Relaxed structures from a DFT study of interstitial N at the coincidence interface of RuAl(110) with Si-terminated 3C-SiC(111)

They can include metastable forms and reference structures, such as a clean host or a free molecule. Learned potentials proposed many of the starting structures, and made any amorphous part.

A slab (Al78C80NRu78Si80, net moment 19.1 μB), relaxed in r2SCAN with the first 66 atoms held:
317
Lattice="-8.9482 8.4365 0 -5.9655 -12.6547 0 0 0 33.66" pbc="T T F"
Si -3.815 -3.89 14.043
Si -0.074 -0.059 14.044
Si -10.504 2.497 14.022
Si -5.266 -9.76 14.102
Si -7.515 -7.658 14.121
Si -4.512 -6.818 14.068
Si -9.772 -5.571 14.098
Si -6.78 -4.674 14.054
Si -11.979 -3.455 14.092
Si -9.026 -2.583 14.074
Si -6.049 -1.75 14.074
Si -3.044 -0.958 14.117
Si -11.249 -0.465 14.066
Si -8.294 0.38 14.081
Si -5.274 1.254 14.079
Si -2.323 2.077 14.072
Si -7.533 3.328 14.097
Si -4.564 4.195 14.066
Si -9.776 5.386 14.07
Si -6.815 6.277 14.053
C -4.012 -8.504 14.644
C -8.513 -4.281 14.636
C -10.742 -2.168 14.622
C -6.299 4.602 14.642
C -7.003 -9.369 14.675
C -9.242 -7.257 14.709
C -3.278 -5.556 14.661
C -11.516 -5.171 14.701
C -5.529 -3.414 14.696
C -2.553 -2.675 14.686
C -7.768 -1.312 14.749
C -4.812 -0.457 14.726
C -10.011 0.809 14.672
C -7.011 1.589 14.706
C -4.04 2.533 14.726
C -9.258 3.713 14.658
C -8.579 6.693 14.696
C -6.235 -6.356 14.803
C -13.73 -3.068 14.751
C -1.851 0.372 14.762
Ru -6.372 -0.106 16.366
Ru -6.388 -4.475 16.504
Ru -9.369 -4.341 16.546
Ru -3.488 -0.151 16.487
Ru -0.463 -0.214 16.475
Ru -9.481 -8.559 16.567
Ru -6.478 -8.618 16.611
Ru -12.351 -4.352 16.628
Ru -3.326 -4.41 16.563
Ru -9.439 -0.077 16.608
Al -11.008 1.851 16.601
Al -7.975 -6.51 16.725
Al -10.937 -6.439 16.668
Al -4.968 -2.362 16.663
Al -13.923 -2.303 16.742
Al -2.024 -2.256 16.685
Al -10.909 -2.214 16.676
Al -7.884 -2.237 16.699
Ru -12.575 -0.149 16.739
Al -7.847 1.945 16.654
Al -4.851 2.02 16.721
Ru -6.439 4.141 16.685
Al -7.944 6.161 16.658
Al -7.885 -10.7 16.758
Al -4.991 -6.472 16.762
Ru -9.382 3.953 16.754
N -5.807 2.923 5.491
Si -5.338 -9.697 6.509
Si -7.573 -7.633 6.475
Si -4.581 -6.766 6.489
Si -9.795 -5.531 6.475
Si -6.811 -4.662 6.495
Si -3.828 -3.812 6.481
Si -9.027 -2.569 6.506
Si -6.075 -1.69 6.466
Si -3.084 -0.845 6.468
Si -11.297 -0.418 6.506
Si -0.129 -0.038 6.517
Si -10.521 2.499 6.459
Si -7.306 3.284 6.544
Si -9.782 5.458 6.463
Si -8.307 0.396 6.559
Si -5.387 1.469 6.56
Si -2.347 2.09 6.572
Si -4.752 4.012 6.558
Si -6.839 6.283 6.571
Si -12.039 -3.392 6.853
C -9.368 -7.278 6.994
C -4.843 -0.356 6.986
C -9.191 3.742 6.973
C -7.054 -9.304 7.142
C -4.078 -8.462 7.121
C -6.324 -6.362 7.108
C -3.314 -5.509 7.089
C -11.532 -5.093 7.106
C -8.556 -4.27 7.118
C -5.563 -3.387 7.098
C -13.778 -2.977 7.095
C -2.577 -2.552 7.091
C -10.78 -2.132 7.093
C -7.802 -1.308 7.13
C -1.837 0.391 7.142
C -10.046 0.814 7.128
C -8.562 6.723 7.14
C -7.096 1.606 7.272
C -4.018 2.486 7.285
C -6.328 4.669 7.282
Si -7.052 -9.303 9.041
Si -4.073 -8.465 9.027
Si -9.309 -7.232 8.986
Si -6.308 -6.366 9.01
Si -3.32 -5.519 8.991
Si -8.54 -4.262 9.023
Si -5.558 -3.405 9
Si -2.577 -2.563 8.992
Si -7.787 -1.306 9.03
Si -4.821 -0.424 8.978
Si -1.84 0.382 9.041
Si -10.039 0.816 9.027
Si -9.258 3.749 8.965
Si -8.559 6.706 9.043
Si -11.525 -5.1 9.068
Si -13.775 -2.982 9.06
Si -10.772 -2.137 9.06
Si -7.064 1.638 9.108
Si -4.051 2.493 9.121
Si -6.318 4.616 9.116
C -8.055 -5.965 9.618
C -5.056 -5.102 9.616
C -13.269 -4.681 9.648
C -2.057 -4.262 9.588
C -7.289 -3.002 9.64
C -4.314 -2.129 9.604
C -12.513 -1.728 9.645
C -9.523 -0.882 9.637
C -11.774 1.228 9.633
C -6.555 -11.005 9.65
C -8.773 -8.886 9.682
C -5.8 -8.054 9.655
C -11.016 -6.781 9.667
C -10.272 -3.837 9.657
C -1.34 -1.309 9.656
C -6.539 -0.054 9.672
C -3.563 0.788 9.682
C -8.797 2.071 9.66
C -5.803 2.911 9.7
C -8.058 5.016 9.668
Si -8.036 -5.962 11.544
Si -5.049 -5.112 11.517
Si -2.068 -4.268 11.509
Si -7.283 -3.001 11.543
Si -4.311 -2.15 11.527
Si -9.523 -0.885 11.545
Si -11.766 1.215 11.533
Si -6.545 -11.003 11.556
Si -8.773 -8.881 11.578
Si -5.789 -8.063 11.563
Si -11.019 -6.788 11.566
Si -13.263 -4.684 11.553
Si -10.268 -3.841 11.573
Si -12.502 -1.733 11.56
Si -1.337 -1.322 11.557
Si -6.537 -0.046 11.567
Si -3.562 0.789 11.575
Si -8.786 2.063 11.552
Si -5.798 2.915 11.577
Si -8.055 5.001 11.561
C -6.778 -4.702 12.146
C -3.807 -3.846 12.122
C -11.251 -0.471 12.143
C -10.521 2.475 12.135
C -5.283 -9.768 12.175
C -7.51 -7.631 12.199
C -4.548 -6.795 12.161
C -9.768 -5.539 12.184
C -12.012 -3.436 12.171
C -9.005 -2.575 12.164
C -6.036 -1.739 12.174
C -3.068 -0.904 12.202
C -0.093 -0.047 12.16
C -8.274 0.368 12.165
C -5.286 1.224 12.189
C -2.313 2.06 12.175
C -7.533 3.308 12.182
C -4.547 4.181 12.166
C -9.781 5.424 12.162
C -6.808 6.277 12.154
Ru -6.447 -10.723 18.744
Al -7.957 -8.584 18.705
Ru -12.399 -6.478 18.741
Ru -3.459 -6.506 18.741
Ru -9.441 -6.445 18.728
Al -13.895 -4.378 18.742
Al -7.914 -4.36 18.678
Al -4.936 -4.379 18.679
Ru -9.408 -2.261 18.696
Ru -6.423 -2.258 18.671
Ru -12.41 -2.236 18.727
Ru -3.475 -2.239 18.698
Al -10.872 -0.157 18.744
Al -4.962 -0.154 18.696
Al -1.944 -0.174 18.728
Al -7.914 -0.147 18.703
Ru -3.437 1.927 18.742
Ru -9.437 1.998 18.669
Ru -6.419 1.953 18.695
Al -4.901 4.068 18.748
Ru -9.422 6.147 18.678
Al -5.021 -8.595 18.825
Ru -6.464 -6.478 18.766
Al -10.94 -4.346 18.76
Al -10.988 4.077 18.791
Al -7.886 4.072 18.831
Ru -9.41 -8.591 20.84
Al -10.912 -6.475 20.849
Ru -9.415 -4.359 20.834
Ru -6.44 -4.362 20.813
Ru -3.485 -4.37 20.842
Al -13.9 -2.261 20.849
Al -10.907 -2.254 20.83
Al -7.924 -2.254 20.816
Al -4.957 -2.256 20.826
Al -1.97 -2.267 20.822
Ru -3.459 -0.161 20.834
Ru -0.471 -0.167 20.834
Ru -9.411 -0.141 20.825
Ru -6.439 -0.149 20.814
Al -10.908 1.961 20.832
Al -7.936 1.963 20.815
Al -4.944 1.951 20.841
Ru -9.432 4.065 20.849
Al -7.931 6.165 20.834
Al -7.93 -10.717 20.86
Ru -6.474 -8.596 20.869
Al -7.95 -6.47 20.854
Al -4.954 -6.487 20.856
Ru -12.411 -4.373 20.852
Ru -12.401 -0.148 20.855
Ru -6.416 4.059 20.859
Al -10.908 -4.367 22.946
Al -7.927 -4.368 22.94
Al -4.962 -4.372 22.948
Ru -9.419 -2.258 22.947
Ru -6.443 -2.259 22.948
Ru -3.461 -2.265 22.949
Al -10.907 -0.15 22.942
Al -4.952 -0.154 22.939
Al -1.968 -0.156 22.944
Al -7.928 -0.149 22.937
Al -10.921 4.064 22.945
Al -7.93 4.066 22.945
Ru -6.439 -10.702 22.966
Al -7.943 -8.591 22.972
Al -4.953 -8.588 22.952
Ru -12.407 -6.478 22.959
Ru -9.425 -6.475 22.964
Ru -6.446 -6.48 22.961
Ru -3.456 -6.479 22.959
Al -13.902 -4.373 22.953
Ru -12.404 -2.261 22.955
Ru -9.421 1.958 22.951
Ru -6.441 1.957 22.951
Ru -3.46 1.953 22.961
Al -4.938 4.068 22.958
Ru -9.427 6.171 22.951
Ru -12.404 -4.369 25.044
Ru -9.42 -4.369 25.044
Ru -6.443 -4.37 25.046
Ru -3.458 -4.37 25.042
Ru -12.405 -0.151 25.044
Ru -9.422 -0.153 25.039
Ru -6.441 -0.153 25.041
Ru -3.461 -0.154 25.043
Ru -0.478 -0.153 25.046
Ru -9.423 4.066 25.043
Ru -6.442 4.067 25.046
Al -7.934 -10.698 25.065
Ru -9.427 -8.589 25.058
Ru -6.44 -8.59 25.054
Al -10.915 -6.479 25.065
Al -7.933 -6.48 25.066
Al -4.952 -6.479 25.06
Al -13.896 -2.262 25.063
Al -10.911 -2.261 25.056
Al -7.931 -2.261 25.055
Al -4.951 -2.263 25.054
Al -1.969 -2.262 25.055
Al -10.912 1.957 25.057
Al -7.931 1.956 25.056
Al -4.952 1.956 25.06
Al -7.934 6.176 25.059
Al -7.932 -8.588 27.139
Al -4.946 -8.589 27.134
Al -13.897 -4.369 27.128
Al -10.914 -4.372 27.128
Al -7.933 -4.372 27.132
Al -4.948 -4.371 27.128
Al -10.912 -0.153 27.126
Al -7.933 -0.154 27.125
Al -4.952 -0.152 27.128
Al -1.969 -0.151 27.13
Ru -9.423 1.958 27.149
Al -10.916 4.067 27.126
Al -7.934 4.067 27.128
Al -4.954 4.065 27.136
Ru -6.439 -10.696 27.158
Ru -12.409 -6.48 27.155
Ru -9.426 -6.48 27.16
Ru -6.439 -6.478 27.159
Ru -3.455 -6.48 27.151
Ru -12.403 -2.262 27.153
Ru -9.421 -2.263 27.152
Ru -6.441 -2.263 27.152
Ru -3.461 -2.261 27.151
Ru -6.444 1.953 27.153
Ru -3.46 1.956 27.158
Ru -9.426 6.177 27.151

A slab (Al78C80NRu78Si80, net moment 19.6 μB), relaxed in r2SCAN with the first 66 atoms held:
317
Lattice="-8.9482 8.4365 0 -5.9655 -12.6547 0 0 0 33.66" pbc="T T F"
Si -3.815 -3.89 14.043
Si -0.074 -0.059 14.044
Si -10.504 2.497 14.022
Si -5.266 -9.76 14.102
Si -7.515 -7.658 14.121
Si -4.512 -6.818 14.068
Si -9.772 -5.571 14.098
Si -6.78 -4.674 14.054
Si -11.979 -3.455 14.092
Si -9.026 -2.583 14.074
Si -6.049 -1.75 14.074
Si -3.044 -0.958 14.117
Si -11.249 -0.465 14.066
Si -8.294 0.38 14.081
Si -5.274 1.254 14.079
Si -2.323 2.077 14.072
Si -7.533 3.328 14.097
Si -4.564 4.195 14.066
Si -9.776 5.386 14.07
Si -6.815 6.277 14.053
C -4.012 -8.504 14.644
C -8.513 -4.281 14.636
C -10.742 -2.168 14.622
C -6.299 4.602 14.642
C -7.003 -9.369 14.675
C -9.242 -7.257 14.709
C -3.278 -5.556 14.661
C -11.516 -5.171 14.701
C -5.529 -3.414 14.696
C -2.553 -2.675 14.686
C -7.768 -1.312 14.749
C -4.812 -0.457 14.726
C -10.011 0.809 14.672
C -7.011 1.589 14.706
C -4.04 2.533 14.726
C -9.258 3.713 14.658
C -8.579 6.693 14.696
C -6.235 -6.356 14.803
C -13.73 -3.068 14.751
C -1.851 0.372 14.762
Ru -6.372 -0.106 16.366
Ru -6.388 -4.475 16.504
Ru -9.369 -4.341 16.546
Ru -3.488 -0.151 16.487
Ru -0.463 -0.214 16.475
Ru -9.481 -8.559 16.567
Ru -6.478 -8.618 16.611
Ru -12.351 -4.352 16.628
Ru -3.326 -4.41 16.563
Ru -9.439 -0.077 16.608
Al -11.008 1.851 16.601
Al -7.975 -6.51 16.725
Al -10.937 -6.439 16.668
Al -4.968 -2.362 16.663
Al -13.923 -2.303 16.742
Al -2.024 -2.256 16.685
Al -10.909 -2.214 16.676
Al -7.884 -2.237 16.699
Ru -12.575 -0.149 16.739
Al -7.847 1.945 16.654
Al -4.851 2.02 16.721
Ru -6.439 4.141 16.685
Al -7.944 6.161 16.658
Al -7.885 -10.7 16.758
Al -4.991 -6.472 16.762
Ru -9.382 3.953 16.754
Si -5.339 -9.698 6.505
Si -7.563 -7.614 6.516
Si -4.584 -6.766 6.507
Si -9.772 -5.516 6.517
Si -6.808 -4.664 6.516
Si -3.834 -3.817 6.505
Si -9.021 -2.558 6.513
Si -6.063 -1.708 6.511
Si -3.092 -0.867 6.513
Si -11.297 -0.417 6.505
Si -0.132 -0.043 6.512
Si -8.303 0.399 6.507
Si -5.321 1.244 6.514
Si -2.345 2.087 6.516
Si -10.546 2.509 6.502
Si -7.563 3.347 6.508
Si -4.578 4.192 6.517
Si -9.808 5.454 6.509
Si -6.838 6.282 6.512
Si -12.039 -3.396 6.849
C -7.061 -9.309 7.135
C -4.078 -8.465 7.126
C -9.296 -7.202 7.139
C -6.314 -6.358 7.133
C -3.33 -5.513 7.117
C -11.532 -5.1 7.099
C -8.545 -4.248 7.138
C -5.564 -3.402 7.128
C -13.78 -2.98 7.09
C -2.586 -2.559 7.128
C -10.78 -2.133 7.092
C -7.797 -1.292 7.132
C -4.819 -0.448 7.133
C -1.842 0.394 7.137
C -10.039 0.814 7.122
C -7.056 1.657 7.125
C -4.073 2.503 7.138
C -9.296 3.764 7.121
C -6.313 4.608 7.13
C -8.556 6.716 7.133
Si -7.054 -9.308 9.035
Si -4.073 -8.467 9.031
Si -9.286 -7.206 9.04
Si -6.306 -6.364 9.034
Si -3.326 -5.519 9.017
Si -8.535 -4.254 9.042
Si -5.557 -3.409 9.027
Si -2.584 -2.568 9.027
Si -7.787 -1.298 9.031
Si -4.814 -0.454 9.033
Si -1.84 0.385 9.037
Si -10.036 0.813 9.023
Si -7.051 1.653 9.026
Si -4.067 2.498 9.039
Si -9.293 3.756 9.022
Si -6.313 4.6 9.03
Si -8.556 6.705 9.037
Si -11.527 -5.102 9.064
Si -13.775 -2.983 9.058
Si -10.773 -2.138 9.061
C -6.554 -11.006 9.648
C -11.027 -6.79 9.648
C -5.057 -5.104 9.64
C -13.269 -4.681 9.646
C -2.077 -4.261 9.637
C -12.514 -1.731 9.645
C -9.525 -0.883 9.638
C -11.771 1.224 9.636
C -8.784 2.065 9.641
C -5.802 2.912 9.648
C -8.044 5.014 9.648
C -8.781 -8.896 9.663
C -5.802 -8.059 9.659
C -8.041 -5.947 9.661
C -10.275 -3.838 9.659
C -7.288 -2.992 9.653
C -4.313 -2.146 9.653
C -1.337 -1.307 9.658
C -6.544 -0.036 9.657
C -3.565 0.803 9.663
Si -5.049 -5.112 11.534
Si -2.075 -4.268 11.533
Si -9.524 -0.886 11.546
Si -11.764 1.212 11.536
Si -8.777 2.057 11.541
Si -5.798 2.916 11.547
Si -6.544 -11.003 11.556
Si -8.778 -8.89 11.567
Si -5.79 -8.066 11.566
Si -11.028 -6.793 11.555
Si -8.032 -5.955 11.563
Si -13.264 -4.684 11.552
Si -10.27 -3.843 11.575
Si -7.284 -2.996 11.551
Si -4.31 -2.155 11.552
Si -12.502 -1.735 11.561
Si -1.335 -1.32 11.559
Si -6.543 -0.034 11.559
Si -3.561 0.801 11.564
Si -8.044 5.002 11.55
C -3.81 -3.849 12.146
C -11.251 -0.473 12.144
C -10.515 2.471 12.134
C -5.283 -9.77 12.176
C -7.514 -7.635 12.196
C -4.548 -6.798 12.164
C -9.774 -5.544 12.182
C -6.777 -4.696 12.16
C -12.014 -3.436 12.172
C -9.008 -2.576 12.165
C -6.039 -1.73 12.176
C -3.068 -0.897 12.2
C -0.092 -0.046 12.161
C -8.276 0.367 12.166
C -5.286 1.23 12.178
C -2.311 2.06 12.175
C -7.527 3.307 12.17
C -4.55 4.177 12.154
C -9.775 5.424 12.16
C -6.808 6.278 12.154
Ru -6.447 -10.723 18.743
Al -7.959 -8.584 18.706
Ru -12.399 -6.478 18.741
Ru -3.458 -6.505 18.74
Ru -9.442 -6.444 18.729
Al -13.895 -4.378 18.742
Al -7.914 -4.359 18.678
Al -4.935 -4.379 18.678
Ru -9.409 -2.261 18.696
Ru -6.423 -2.258 18.67
Ru -12.41 -2.236 18.728
Ru -3.474 -2.239 18.699
Al -10.872 -0.156 18.745
Al -4.963 -0.154 18.696
Al -1.944 -0.174 18.729
Al -7.914 -0.147 18.704
Ru -3.438 1.927 18.741
Ru -9.437 2 18.667
Ru -6.42 1.953 18.694
Ru -9.422 6.147 18.677
Al -5.02 -8.595 18.825
Ru -6.465 -6.477 18.765
Al -10.941 -4.346 18.76
Al -10.985 4.078 18.793
Al -7.885 4.072 18.834
Al -4.903 4.069 18.75
Ru -9.413 -8.589 20.843
Al -4.958 -6.487 20.849
Ru -9.418 -4.359 20.834
Ru -6.439 -4.362 20.809
Ru -3.483 -4.371 20.842
Al -13.902 -2.262 20.85
Al -10.906 -2.255 20.833
Al -7.925 -2.255 20.815
Al -4.96 -2.256 20.825
Al -1.964 -2.268 20.822
Ru -3.46 -0.162 20.834
Ru -0.471 -0.169 20.836
Ru -9.411 -0.141 20.825
Ru -6.44 -0.149 20.814
Al -10.906 1.96 20.83
Al -7.936 1.963 20.817
Al -4.946 1.952 20.839
Al -7.93 6.164 20.837
Al -7.926 -10.717 20.853
Ru -6.474 -8.595 20.867
Al -10.915 -6.475 20.853
Al -7.951 -6.468 20.854
Ru -12.412 -4.374 20.854
Ru -12.401 -0.149 20.857
Ru -9.43 4.065 20.854
Ru -6.418 4.061 20.865
Ru -3.468 -6.481 22.946
Al -10.91 -4.366 22.943
Al -7.924 -4.367 22.934
Al -4.966 -4.368 22.94
Ru -6.446 -2.256 22.946
Ru -3.46 -2.267 22.94
Al -10.902 -0.152 22.948
Al -4.956 -0.153 22.941
Al -1.967 -0.161 22.942
Al -7.928 -0.144 22.942
Ru -9.423 1.959 22.946
Ru -6.438 1.959 22.947
Ru -3.45 1.955 22.948
Ru -6.444 -10.703 22.969
Al -7.94 -8.588 22.969
Al -4.955 -8.593 22.952
Ru -12.41 -6.481 22.969
Ru -9.425 -6.475 22.966
Ru -6.443 -6.481 22.962
Al -13.905 -4.376 22.952
Ru -12.405 -2.263 22.956
Ru -9.417 -2.258 22.951
Al -10.913 4.062 22.952
Al -7.93 4.064 22.971
Al -4.946 4.068 22.969
Ru -9.422 6.166 22.957
Ru -6.442 -8.589 25.049
Ru -12.407 -4.364 25.036
Ru -9.417 -4.371 25.032
Ru -6.435 -4.371 25.038
Ru -3.463 -4.366 25.029
Al -4.955 -2.255 25.039
Al -1.968 -2.265 25.041
Ru -12.406 -0.159 25.041
Ru -3.461 -0.157 25.036
Ru -0.485 -0.148 25.042
Al -10.947 1.959 25.017
Al -7.931 1.959 25.024
Al -4.917 1.964 25.02
Al -7.945 -10.693 25.078
Ru -9.422 -8.578 25.051
Al -10.921 -6.48 25.067
Al -7.925 -6.477 25.069
Al -4.942 -6.484 25.072
Al -13.902 -2.26 25.066
Al -10.904 -2.256 25.059
Al -7.926 -2.268 25.061
Ru -9.416 -0.133 25.067
Ru -6.442 -0.13 25.066
Ru -9.425 4.047 25.092
Ru -6.446 4.051 25.096
Al -7.94 6.179 25.075
Al -7.942 -8.584 27.142
Al -4.937 -8.581 27.135
Al -10.909 -4.359 27.122
Al -7.917 -4.378 27.132
Al -4.914 -4.41 27.129
Al -13.916 -4.349 27.13
Ru -12.409 -2.264 27.148
Ru -3.462 -2.25 27.133
Al -7.917 -0.29 27.101
Al -10.907 -0.192 27.145
Al -4.949 -0.163 27.145
Al -2.006 -0.094 27.134
Al -10.947 4.084 27.118
Al -4.933 4.114 27.133
Ru -6.448 -10.675 27.158
Ru -9.418 -6.46 27.154
Ru -6.431 -6.483 27.157
Ru -3.399 -6.497 27.156
Ru -12.391 -6.421 27.165
Ru -9.426 -2.301 27.16
Ru -6.396 -2.308 27.151
Ru -9.374 1.941 27.207
Ru -6.497 1.952 27.21
Ru -3.52 1.978 27.162
Al -7.948 4.244 27.189
Ru -9.483 6.238 27.156
N -7.938 2.52 28.217
